Relaxed structures: amorphous Nb62Ti20Si7Te11 oxide

A learned potential made each cell by melting and quenching, and DFT then relaxed it at 0 K.

A cell of the glass, with its volume free (Nb18O67Si2Te3Ti6), relaxed in r2SCAN+rVV10:
96
Lattice="10.8021 0 0 0 10.8021 0 0 0 10.8021" pbc="T T T"
O 1.675 3.124 0.066
O 0.798 8.729 0.133
O 6.216 7.937 0.552
Nb 8.567 1.637 0.787
O 5.782 3.092 0.761
Te 6.306 6.089 0.852
O 1.307 0.469 1.158
O 1.772 6.658 1.252
O 9.348 10.725 1.284
O 3.674 1.48 1.5
O 5.94 10.339 1.772
Nb 4.959 8.798 1.917
O 3.228 9.507 2.029
O 4.724 6.729 2.138
O 9.339 2.738 2.239
Nb 5.024 2.582 2.298
O 7.22 1.536 2.45
O 3.937 4.075 2.759
Nb 1.925 10.73 2.808
Nb 1.098 7.033 2.96
O 0.833 9.015 3.051
O 8.194 9.727 3.412
O 9.844 7.481 3.51
O 0.346 5.477 3.614
Ti 4.042 5.697 3.577
O 4.988 1.1 3.687
Nb 8.226 2.843 3.745
O 6.29 3.364 3.747
O 8.436 4.853 3.677
O 5.639 8.842 3.671
Nb 6.614 10.668 3.676
O 0.083 0.337 3.915
O 2.202 1.573 3.853
O 2.667 6.975 3.898
Ti 9.892 9.437 3.965
O 5.72 5.666 4.288
O 3.074 10.13 4.554
Te 9.422 6.024 4.743
O 7.797 1.162 4.815
O 9.705 2.742 5.047
O 7.775 7.135 5.103
Nb 0.651 1.755 5.174
Nb 3.939 0.709 5.351
O 1.336 3.549 5.416
O 3.697 5.073 5.449
Nb 5.732 4.061 5.528
O 9.681 9.136 5.646
O 5.799 10.56 5.567
O 4.575 2.665 5.801
Te 6.083 7.414 5.846
O 7.401 3.369 6.021
O 2.142 1.165 6.333
O 10.32 0.959 6.59
Nb 2.182 4.713 6.58
O 1.168 6.232 6.625
Nb 8.482 1.703 6.744
O 1.039 9.64 6.746
O 6.085 5.662 6.853
O 6.788 8.593 7.124
O 4.169 0.184 7.232
O 8.273 10.628 7.333
Ti 6.145 10.371 7.538
O 9.172 5.518 7.624
Nb 10.021 9.548 7.569
O 6.648 1.403 7.931
Nb 2.202 10.604 7.855
O 3.625 4.594 8.024
O 10.231 7.783 8.018
O 9.05 2.859 8.075
O 1.006 4.207 8.096
O 3.006 8.854 8.056
Ti 0.15 6.033 8.303
O 4.866 7.187 8.509
O 6.431 3.895 8.654
Nb 5.123 5.339 8.718
O 1.714 1.781 8.803
O 0.449 10.508 8.827
Nb 8.431 4.598 9.046
Si 4.193 8.549 9.104
O 5.369 9.678 9.08
O 1.463 6.642 9.447
Ti 0.528 2.979 9.544
O 9.174 9.568 9.578
O 4.451 2.099 9.691
Ti 6.311 2.21 9.68
O 10.147 4.762 9.84
O 2.856 10.645 9.823
O 7.309 5.949 9.898
O 10.153 1.566 10.353
Nb 2.875 1.548 10.525
O 8.045 3.168 10.473
O 3.465 8.099 10.534
O 7.118 0.869 10.599
O 4.836 5.442 10.611
Nb 10.475 10.249 10.624
Si 1.899 7.562 10.688

A cell of the glass, with its volume free (Nb18O69Si2Te4Ti6), relaxed in r2SCAN+rVV10:
99
Lattice="11.5118 0 0 0 11.5118 0 0 0 11.5118" pbc="T T T"
O 3.745 6.902 0.103
Te 11.104 5.922 0.224
Nb 2.411 3.694 0.307
O 9.014 2.943 0.593
O 0.41 3.392 0.634
O 8.359 8.881 0.593
O 2.9 10.714 0.636
Nb 10.725 2.023 0.686
O 3.241 2.037 0.797
O 6.321 3.617 0.934
Nb 8.19 4.731 0.86
O 7.304 6.481 0.972
Te 1.415 9.717 1.152
O 0.413 0.639 1.333
O 2.23 5.126 1.454
O 9.915 5.575 1.635
O 2.226 8.191 1.765
Nb 6.826 8.137 1.923
O 6.641 10.064 1.859
Nb 3.6 6.517 2.084
O 4.737 5.06 2.396
O 5.079 7.701 2.417
O 10.461 2.036 2.735
O 7.839 4.487 2.731
Ti 6.149 3.977 3.032
O 1.074 10.397 3.012
Ti 0.337 0.847 3.222
O 6.366 2.202 3.533
O 7.544 7.838 3.637
O 2.819 6.455 3.793
Te 8.935 1.33 4.095
O 0.655 7.812 4.1
O 10.545 11.47 4.197
O 1.379 1.691 4.43
Nb 11.488 9.448 4.424
O 9.668 8.95 4.463
O 4.007 2.379 4.806
O 5.979 4.645 4.827
Si 8.299 8.251 5.02
Ti 5.702 1.523 5.121
Nb 1.443 6.143 5.067
O 1.749 4.268 5.197
O 9.45 2.479 5.34
O 4.863 11.427 5.42
O 7.473 0.503 5.481
O 11.095 5.924 5.457
Nb 2.48 2.583 5.766
O 8.727 6.971 5.924
O 7.404 9.251 5.924
O 0.686 9.863 6.029
O 2.11 6.91 6.547
O 6.029 2.557 6.579
Si 10.175 6.615 6.576
O 2.779 0.716 6.678
Nb 5.734 4.473 6.652
O 3.687 9.097 6.786
O 9.51 10.47 6.789
O 3.796 3.928 6.884
O 5.015 6.374 6.868
Ti 7.572 10.841 6.858
Nb 4.193 10.822 7.098
O 10.818 7.964 7.209
O 7.383 4.964 7.538
Ti 3.713 7.313 7.538
Nb 10.923 9.857 7.659
O 1.912 2.726 7.807
O 10.084 5.555 7.806
O 5.951 10.845 7.755
O 0.406 11.425 8.11
O 8.35 0.393 8.375
Ti 1.849 0.91 8.421
O 3.061 5.862 8.702
Nb 3.276 4.057 8.821
O 5.287 4.27 8.827
Nb 8.664 4.993 8.887
O 3.382 11.291 8.913
O 8.994 3.148 8.99
O 4.32 8.166 9.155
O 10.295 9.548 9.428
O 8.388 6.983 9.462
Nb 8.609 1.435 9.793
O 4.16 2.211 9.831
O 7.545 9.638 9.831
O 6.779 2.01 10.06
O 1.754 3.935 10.073
O 1.744 1.053 10.263
Nb 8.984 8.48 10.339
O 10.425 1.282 10.496
O 7.31 4.682 10.461
Te 5.185 7.149 10.468
Nb 5.776 3.457 10.593
O 9.752 5.094 10.707
Nb 3.513 0.688 10.878
O 4.034 4.375 10.993
O 5.292 11.414 11.07
O 10.602 7.673 11.318
O 8.145 0.28 11.409
O 5.781 8.593 11.51
Nb 6.862 10.458 11.484

A cell of the glass, with its volume free (Nb20O72Si2Te3Ti6), relaxed in r2SCAN+rVV10:
103
Lattice="11.1803 0 0 0 11.1803 0 0 0 11.1803" pbc="T T T"
Nb 1.37 8.76 0.021
O 1.579 10.531 0.11
O 10.658 3.793 0.208
Si 2.911 3.898 0.322
O 4.551 3.858 0.26
O 10.586 8.03 0.418
O 2.497 2.34 0.559
O 5.432 8.466 0.563
O 8.997 10.585 0.564
O 7.067 3.629 0.807
O 9.054 5.801 0.845
O 6.701 0.247 1.059
O 0.193 1.177 1.321
O 3.904 11.068 1.54
Nb 2.195 0.775 1.551
Nb 9.621 0.955 1.574
O 2.5 4.794 1.608
O 5.793 5.926 1.676
Nb 10.005 4.371 1.793
O 1.652 8.313 1.798
O 7.86 8.125 1.949
Nb 9.498 7.344 1.964
O 0.104 5.98 2.061
O 9.152 2.719 2.236
Nb 5.693 4.024 2.328
Nb 5.88 7.651 2.315
O 5.199 2.216 2.369
Nb 5.559 0.305 2.452
O 1.434 10.593 2.884
Ti 1.48 5.281 3.047
O 5.805 9.635 3.137
O 9.63 0.069 3.229
O 2.594 1.577 3.198
O 4.215 7.766 3.218
O 0.238 3.871 3.257
O 10.452 8.436 3.276
O 9.046 5.885 3.369
Ti 1.116 8.703 3.534
O 7.043 4.072 3.603
O 4.416 4.604 3.628
O 6.696 0.749 4.062
O 1.518 6.921 4.123
O 6.695 7.107 4.086
Ti 7.588 5.616 4.447
Ti 4.367 9.232 4.37
O 4.202 0.012 4.452
Nb 2.115 0.247 4.577
O 2.538 9.356 4.697
O 0.716 1.571 4.779
Te 9.51 10.147 4.802
O 2.141 4.491 4.918
O 0.232 10.005 5.039
Ti 0.494 3.273 5.181
O 4.919 2.627 5.441
Ti 4.2 4.411 5.46
O 11.112 5.349 5.619
Nb 5.971 1.146 5.722
O 9.599 0.526 5.876
O 9.813 3.174 5.901
O 5.752 5.367 5.952
O 4.968 8.624 5.962
O 3.516 6.341 6.126
O 8.254 5.434 6.165
Nb 1.653 6.317 6.159
O 2.355 0.381 6.497
O 7.461 2.039 6.457
Si 9.075 1.869 6.577
O 7.188 10.415 6.579
O 1.109 8.044 6.72
O 1.07 3.047 6.924
Nb 5.415 7.058 6.864
O 9.571 9.078 6.86
Nb 9.827 5.121 6.991
O 4.957 0.29 7.162
O 7.107 7.644 7.233
O 3.656 3.984 7.297
Te 0.486 9.569 7.64
O 1.448 5.437 7.776
O 10.092 6.753 7.792
Nb 7.964 9.357 7.809
Nb 3.4 0.246 8.137
O 9.498 1.842 8.124
Nb 2.205 3.587 8.33
O 2.207 9.837 8.404
O 4.842 7.462 8.646
O 9.779 4.347 8.754
O 3.23 1.919 8.867
O 8.841 10.704 8.958
O 6.65 4.328 9.211
O 0.225 8.493 9.327
O 0.734 2.342 9.419
O 8.554 8.017 9.573
O 6.608 9.681 9.553
Nb 10.198 2.718 9.672
O 4.181 10.506 9.714
O 6.61 1.425 9.844
Te 10.048 7.017 9.779
Nb 4.792 8.79 10.047
O 2.372 4.437 10.086
Nb 6.168 3.216 10.441
Nb 7.725 11.122 10.394
O 2.979 8.13 10.535
O 9.052 1.664 10.837

A cell of the glass, with its volume free (Nb18O67Si2Te3Ti6), relaxed in r2SCAN+rVV10:
96
Lattice="11.1431 0 0 0 11.1431 0 0 0 11.1431" pbc="T T T"
O 2.985 9.929 0.038
O 10.244 10.371 0.135
O 7.622 1.418 0.279
O 1.113 7.903 0.53
Nb 1.049 10.236 0.528
O 1.326 0.8 0.65
O 3.611 3.656 0.568
O 10.017 5.503 0.6
Nb 7.679 3.303 0.661
Te 8.057 7.93 0.914
O 4.679 1.224 0.951
O 7.621 9.741 1.015
O 6.312 7.203 1.205
Nb 6.247 11.117 1.342
O 5.989 3.406 1.492
O 9.911 1.301 1.612
Si 4.509 2.727 1.566
O 8.77 3.785 1.986
O 3.408 7.277 2.024
O 1.252 5.599 2.189
Nb 10.534 5.121 2.321
Ti 1.446 7.403 2.329
O 0.991 9.584 2.35
O 5.269 10.081 2.495
O 6.854 1.098 2.734
Nb 5.064 6.989 2.666
O 10.669 7.106 2.938
O 11.121 3.412 3.041
O 3.946 2.734 3.065
O 7.989 7.78 3.118
Nb 10.221 1.769 3.317
O 5.068 5.307 3.462
O 9.182 5.416 3.83
O 8.881 0.244 4.018
O 0.314 0.559 4.145
O 1.94 8.074 4.073
O 5.252 8.092 4.105
Ti 1.269 10.071 4.136
O 3.013 10.691 4.06
Ti 4.484 3.86 4.439
Nb 9.308 7.536 4.356
Ti 7.173 1.47 4.514
O 8.809 2.656 4.468
Nb 4.672 9.952 4.46
O 10.496 9.139 4.595
O 6.094 2.833 4.692
O 2.612 4.211 4.901
O 5.874 0.054 4.967
O 8.158 8.951 5.514
Nb 9.254 10.361 5.541
Te 8.885 4.55 5.553
O 10.645 4.073 5.772
O 0.841 6.29 5.904
Ti 2.053 7.586 5.921
O 9.05 6.512 5.953
O 1.503 9.572 5.98
O 3.541 6.621 6.073
O 4.828 4.304 6.249
O 4.235 9.263 6.219
Nb 1.441 4.402 6.282
O 7.975 0.638 6.41
O 1.414 2.502 6.622
O 10.354 10.35 7.179
Nb 4.506 5.625 7.477
O 6.524 5.748 7.614
Si 4.8 8.995 7.732
O 2.515 4.899 7.804
O 6.318 9.596 7.798
Nb 0.949 9.953 7.793
O 1.736 8.054 7.878
O 1.859 0.347 8.02
Nb 7.078 0.162 8.062
O 4.743 7.47 8.208
Ti 1.108 2.08 8.349
O 5.818 1.304 8.425
O 0.035 3.69 8.392
O 9.039 5.317 8.73
O 3.824 9.863 8.699
O 4.622 4.719 9.215
Nb 7.424 5.951 9.209
O 2.543 2.642 9.294
O 8.427 0.144 9.36
O 10.892 1.221 9.431
O 0.008 6.457 9.447
O 0.852 9.472 9.676
Nb 1.431 7.473 9.795
Nb 10.543 4.537 9.921
Te 3.938 0.021 10.11
Nb 2.985 4.305 10.083
O 7.659 7.618 10.118
O 2.79 6.299 10.189
O 9.403 3.069 10.572
O 7.141 4.712 10.57
O 5.635 10.531 10.622
Nb 9.584 0.877 10.699
O 1.067 4.339 10.698

A cell of the glass, with its volume free (Nb18O69Si2Te4Ti6), relaxed in r2SCAN+rVV10:
99
Lattice="11.0945 0 0 0 11.0945 0 0 0 11.0945" pbc="T T T"
O 7.399 2.264 0.137
O 8.218 10.61 0.08
O 6.36 5.973 0.218
Si 4.146 11.042 0.179
O 0.239 10.802 0.328
Ti 2.698 2.947 0.417
O 4.102 4.148 0.356
Nb 10.244 4.766 0.383
O 3.601 1.408 0.56
Te 7.958 7.187 0.942
O 9.457 8.523 0.98
O 6.588 8.866 1.014
Ti 7.256 0.715 1.108
O 10.278 3.001 1.251
Nb 4.676 5.612 1.413
O 4.057 9.94 1.365
Nb 9.942 10.252 1.441
O 2.006 3.334 1.99
O 9.75 5.622 2.034
O 8.966 0.766 2.112
O 4.755 7.451 2.442
O 3.2 5.456 2.522
Nb 5.392 9.119 2.503
O 6.244 0.219 2.582
O 6.007 5.003 2.701
Nb 10.136 2.339 3.002
O 3.663 0.89 3.104
O 0.641 1.334 3.084
O 10.565 9.881 3.114
O 8.371 3.258 3.368
O 0.859 6.29 3.401
O 11.039 3.936 3.634
Nb 1.879 4.492 3.561
O 7.001 8.486 3.601
Ti 10.217 5.929 3.842
O 5.775 2.74 4.069
Nb 7.069 4.281 4.133
Nb 2.161 0.866 4.2
Nb 5.309 0.99 4.232
O 8.221 5.875 4.244
O 9.751 7.691 4.349
O 4.774 9.845 4.369
O 1.681 10.232 4.373
Te 2.495 7.46 4.509
O 2.583 3.177 4.66
Ti 10.912 9.3 4.917
O 9.927 1.714 4.952
O 2.616 5.675 5.08
Nb 7.821 7.719 5.068
O 3.89 1.211 5.503
O 6.107 6.401 5.539
O 0.994 8.009 5.531
O 6.605 0.438 5.564
O 8.71 9.476 5.605
O 10.692 5.323 5.68
O 3.793 7.896 5.867
Si 4.732 9.219 5.921
O 1.432 1.471 5.999
O 7.144 4.088 6.06
O 10.928 10.468 6.238
O 6.299 8.902 6.3
Nb 10.663 1.278 6.554
Nb 3.174 2.735 6.699
Nb 7.635 10.534 6.821
O 4.679 3.864 6.903
O 8.441 7.127 6.86
Nb 5.954 5.327 7.008
O 4.056 10.193 7.029
O 8.897 0.715 7.273
O 1.876 3.895 7.314
Nb 0.142 4.802 7.311
O 10.537 2.98 7.512
O 1.296 6.309 8.004
O 3.278 1.517 8.07
O 4.589 6.215 8.237
O 1.914 9.017 8.191
Ti 2.78 10.736 8.245
O 9.902 5.607 8.379
O 8.14 9.212 8.38
O 6.613 0.004 8.489
O 0.904 0.398 8.483
O 7 5.848 8.582
Nb 8.826 7.146 8.672
O 10.475 8.119 8.978
Te 1.226 7.672 9.261
O 5.334 8.779 9.435
Te 8.219 2.452 9.497
Nb 5.444 6.9 9.734
O 9.618 1.262 9.809
Nb 6.897 9.811 9.82
Ti 0.33 1.001 10.042
O 9.208 3.878 10.033
O 3.316 10.579 9.957
O 7.523 7.842 10.168
O 1.309 2.448 10.387
O 9.129 6.284 10.736
O 5.765 0.086 10.97
O 0.773 5.199 10.992
O 4.051 6.781 10.963

A cell of the glass, with its volume free (Nb20O72Si2Te3Ti6), relaxed in r2SCAN+rVV10:
103
Lattice="11.3188 0 0 0 11.3188 0 0 0 11.3188" pbc="T T T"
O 11.195 8.425 0.213
O 3.363 1.129 0.433
Ti 4.276 2.72 0.585
O 1.314 5.735 0.608
O 8.596 8.452 0.65
O 10.735 3.956 0.738
O 5.535 4.073 0.937
Nb 9.062 4.696 1.078
O 7.427 6.224 1.184
Nb 9.943 9.776 1.165
Te 4.281 8.164 1.328
O 6.129 8.72 1.31
Nb 2.218 0.065 1.422
Nb 0.422 7.157 1.4
O 4.911 6.412 1.509
Si 7.451 7.806 1.616
O 8.458 3.026 1.796
O 3.803 10.337 1.849
O 0.303 10.462 1.846
O 10.171 6.214 1.908
O 1.352 1.53 2.279
O 3.869 2.813 2.435
O 1.673 8.11 2.48
O 8.89 10.536 2.524
O 10.51 8.384 2.892
O 8.713 4.984 3.184
O 7.906 7.833 3.185
O 4.213 8.345 3.207
O 6.429 2.796 3.548
Ti 0.71 9.429 3.46
O 2.155 10.655 3.583
O 4.802 0.563 3.729
Nb 8.414 2.984 3.731
Ti 9.454 6.604 3.737
Ti 0.39 1.522 3.843
O 10.349 2.703 3.81
Nb 4.145 10.166 3.895
Te 4.667 2.552 4.091
Si 9.165 10.965 4.072
O 10.787 11.182 4.225
O 8.369 1.037 4.285
O 11.111 6.035 4.509
O 4.447 4.608 4.648
O 5.99 9.692 4.59
O 5.849 7.109 4.866
O 1.441 2.042 5.137
O 8.669 9.778 5.059
Nb 7.227 8.456 5.166
O 0.711 8.899 5.237
O 8.104 3.818 5.412
O 8.534 6.703 5.369
O 3.075 7.076 5.52
O 3.45 9.726 5.742
Nb 4.728 5.979 5.778
O 1.795 4.274 6.202
Nb 0.352 5.383 6.166
O 3.351 0.997 6.31
Nb 1.937 8.26 6.419
Te 7.362 1.232 6.61
Ti 8.085 5.213 6.735
O 10.268 4.426 6.844
O 6.335 5.403 6.784
O 9.177 1.742 6.867
Nb 2.157 2.394 6.972
O 6.9 8.519 7.065
O 0.799 6.913 7.179
O 5.475 11.106 7.2
Nb 3.53 10.791 7.453
O 3.938 6.032 7.645
O 7.934 11.019 7.659
O 0.487 2.274 7.802
O 2.081 9.502 7.825
O 6.463 2.104 8.023
O 3.444 3.304 7.992
O 8.858 6.497 7.99
O 8.259 3.975 8.232
Nb 9.877 2.946 8.292
Nb 6.271 9.79 8.371
O 2.534 0.746 8.568
O 4.486 9.576 8.815
O 10.822 0.091 8.895
Nb 3.636 4.968 9.107
O 9.362 9.054 9.243
O 1.728 5.077 9.334
Nb 9.096 10.883 9.362
O 8.705 1.823 9.541
O 10.799 3.93 9.558
O 5.568 4.317 9.558
Ti 1.097 0.631 9.73
Nb 6.958 2.88 9.749
Nb 8.73 7.193 9.67
O 7.129 10.337 9.9
O 6.932 7 10.028
O 4.268 6.224 10.401
O 0.959 2.135 10.668
O 5.806 1.981 10.833
Nb 0.978 4.078 10.814
O 9.624 6.058 10.764
O 7.735 4.266 10.919
O 3.04 3.706 10.98
O 1.546 10.775 11.007
O 9.534 11.067 11.219
Nb 5.897 5.555 11.277
